Relaxed surfaces of Mg2CdTe3 (Pnnm)

Miller indices refer to the conventional cell with roughly a = 23.8 Å, b = 7.5 Å, c = 4.6 Å. A slab's termination, or an adsorbate's site, needn't be the most stable one. Unless it was free, the lattice is the bulk crystal's, which may come from another functional.

A (001) slab (12 Cd, 24 Mg and 36 Te atoms), relaxed in r2SCAN+rVV10:
72
Lattice="7.4658 0 0 0 23.8199 0 0 0 25.8986" pbc="T T F"
Te 2.092 2.548 6.99
Te 5.884 5.524 7.011
Te 2.161 10.454 6.954
Te 5.304 13.366 6.954
Te 1.582 18.296 7.011
Te 5.374 21.272 6.99
Mg 4.807 10.759 7.629
Mg 2.659 13.061 7.629
Cd 4.653 3.179 7.739
Cd 2.813 20.641 7.739
Mg 0.946 4.885 7.777
Mg 6.52 18.935 7.777
Mg 1.326 1.404 9.373
Mg 5.048 6.602 9.41
Cd 1.347 9.321 9.352
Cd 6.119 14.499 9.352
Mg 2.418 17.218 9.41
Mg 6.14 22.416 9.373
Te 5.953 1.404 9.479
Te 2.236 6.593 9.529
Te 5.23 17.227 9.529
Te 1.513 22.416 9.479
Te 5.96 9.244 9.577
Te 1.506 14.576 9.577
Te 2.176 2.66 11.729
Te 5.973 5.351 11.749
Te 1.493 18.469 11.749
Te 5.29 21.159 11.729
Cd 5.008 2.682 11.818
Mg 1.307 5.321 11.841
Te 2.169 10.542 11.772
Te 5.297 13.278 11.772
Mg 6.159 18.499 11.841
Cd 2.457 21.138 11.818
Mg 4.976 10.499 11.871
Mg 2.49 13.321 11.871
Mg 1.243 1.411 14.028
Mg 6.223 22.409 14.028
Te 5.902 1.368 14.127
Te 2.24 6.559 14.149
Mg 5.04 6.589 14.058
Cd 1.275 9.228 14.081
Cd 6.19 14.592 14.081
Mg 2.426 17.231 14.058
Te 5.225 17.261 14.149
Te 1.564 22.452 14.127
Te 5.908 9.249 14.17
Te 1.557 14.57 14.17
Te 2.227 2.666 16.322
Te 5.239 21.154 16.322
Te 5.969 5.317 16.37
Te 2.22 10.506 16.419
Te 5.246 13.314 16.419
Te 1.497 18.503 16.37
Cd 5.08 2.589 16.547
Mg 1.315 5.308 16.489
Mg 5.059 10.506 16.525
Mg 2.407 13.314 16.525
Mg 6.151 18.512 16.489
Cd 2.386 21.231 16.547
Mg 4.679 7.025 18.121
Mg 2.787 16.795 18.121
Cd 0.92 8.731 18.159
Cd 6.546 15.089 18.159
Mg 1.074 1.151 18.27
Mg 6.392 22.669 18.27
Te 5.894 1.456 18.945
Te 2.151 6.386 18.888
Te 5.825 9.362 18.909
Te 1.641 14.458 18.909
Te 5.315 17.434 18.888
Te 1.572 22.364 18.945

A (001) slab (20 Cd, 40 Mg and 60 Te atoms), relaxed in r2SCAN+rVV10 with the first 48 atoms held:
120
Lattice="7.4658 0 0 0 23.8199 0 0 0 35.1135" pbc="T T F"
Te 5.805 1.305 14.101
Mg 1.143 1.448 14.101
Te 2.102 6.596 14.101
Mg 4.894 6.577 14.101
Te 5.795 9.214 14.101
Cd 1.158 9.268 14.101
Te 1.67 14.606 14.101
Cd 6.308 14.552 14.101
Mg 2.571 17.243 14.101
Te 5.364 17.224 14.101
Mg 6.322 22.372 14.101
Te 1.66 22.514 14.101
Cd 4.891 2.642 16.405
Te 2.063 2.696 16.405
Mg 1.161 5.333 16.405
Te 5.835 5.314 16.405
Mg 4.876 10.462 16.405
Te 2.073 10.604 16.405
Te 5.393 13.215 16.405
Mg 2.589 13.358 16.405
Te 1.631 18.506 16.405
Mg 6.304 18.487 16.405
Te 5.403 21.124 16.405
Cd 2.575 21.178 16.405
Te 5.805 1.305 18.709
Mg 1.143 1.448 18.709
Te 2.102 6.596 18.709
Mg 4.894 6.577 18.709
Te 5.795 9.214 18.709
Cd 1.158 9.268 18.709
Te 1.67 14.606 18.709
Cd 6.308 14.552 18.709
Mg 2.571 17.243 18.709
Te 5.364 17.224 18.709
Mg 6.322 22.372 18.709
Te 1.66 22.514 18.709
Cd 4.891 2.642 21.012
Te 2.063 2.696 21.012
Mg 1.161 5.333 21.012
Te 5.835 5.314 21.012
Mg 4.876 10.462 21.012
Te 2.073 10.604 21.012
Te 5.393 13.215 21.012
Mg 2.589 13.358 21.012
Te 1.631 18.506 21.012
Mg 6.304 18.487 21.012
Te 5.403 21.124 21.012
Cd 2.575 21.178 21.012
Te 2.021 2.539 7.002
Te 5.806 5.498 7.019
Te 2.115 10.489 6.953
Te 5.351 13.331 6.953
Te 1.66 18.322 7.019
Te 5.445 21.281 7.002
Mg 4.773 10.733 7.605
Mg 2.693 13.087 7.605
Cd 4.593 3.14 7.732
Cd 2.873 20.68 7.732
Mg 0.881 4.886 7.766
Mg 6.585 18.934 7.766
Mg 1.27 1.426 9.406
Mg 4.968 6.564 9.426
Cd 1.295 9.352 9.353
Cd 6.171 14.468 9.353
Mg 2.498 17.255 9.426
Mg 6.196 22.394 9.406
Te 5.896 1.375 9.479
Te 2.154 6.608 9.513
Te 5.905 9.204 9.548
Te 1.561 14.616 9.548
Te 5.312 17.212 9.513
Te 1.57 22.445 9.479
Te 2.087 2.673 11.775
Cd 4.923 2.65 11.801
Mg 1.194 5.325 11.806
Te 5.86 5.33 11.788
Mg 4.903 10.485 11.812
Te 2.097 10.574 11.779
Te 5.369 13.246 11.779
Mg 2.563 13.334 11.812
Te 1.606 18.49 11.788
Mg 6.272 18.495 11.806
Te 5.378 21.147 11.775
Cd 2.543 21.17 11.801
Te 5.83 1.336 23.335
Mg 1.17 1.425 23.301
Te 2.127 6.58 23.325
Mg 4.927 6.585 23.307
Te 5.82 9.237 23.339
Cd 1.19 9.26 23.313
Te 1.645 14.582 23.339
Cd 6.275 14.56 23.313
Mg 2.539 17.235 23.307
Te 5.339 17.24 23.325
Mg 6.296 22.395 23.301
Te 1.636 22.484 23.335
Te 2.172 2.706 25.565
Te 5.887 5.302 25.6
Te 2.163 10.535 25.634
Te 5.303 13.285 25.634
Te 1.579 18.518 25.6
Te 5.293 21.114 25.565
Mg 1.235 5.345 25.688
Mg 5.003 10.484 25.708
Mg 2.463 13.336 25.708
Mg 6.231 18.474 25.688
Cd 5.028 2.558 25.76
Cd 2.438 21.262 25.76
Mg 4.614 7.024 27.348
Mg 2.852 16.796 27.348
Cd 0.86 8.77 27.382
Cd 6.606 15.05 27.382
Mg 1.04 1.177 27.509
Mg 6.426 22.642 27.509
Te 2.073 6.412 28.095
Te 5.753 9.371 28.111
Te 1.712 14.449 28.111
Te 5.392 17.408 28.095
Te 5.847 1.421 28.16
Te 1.618 22.399 28.16
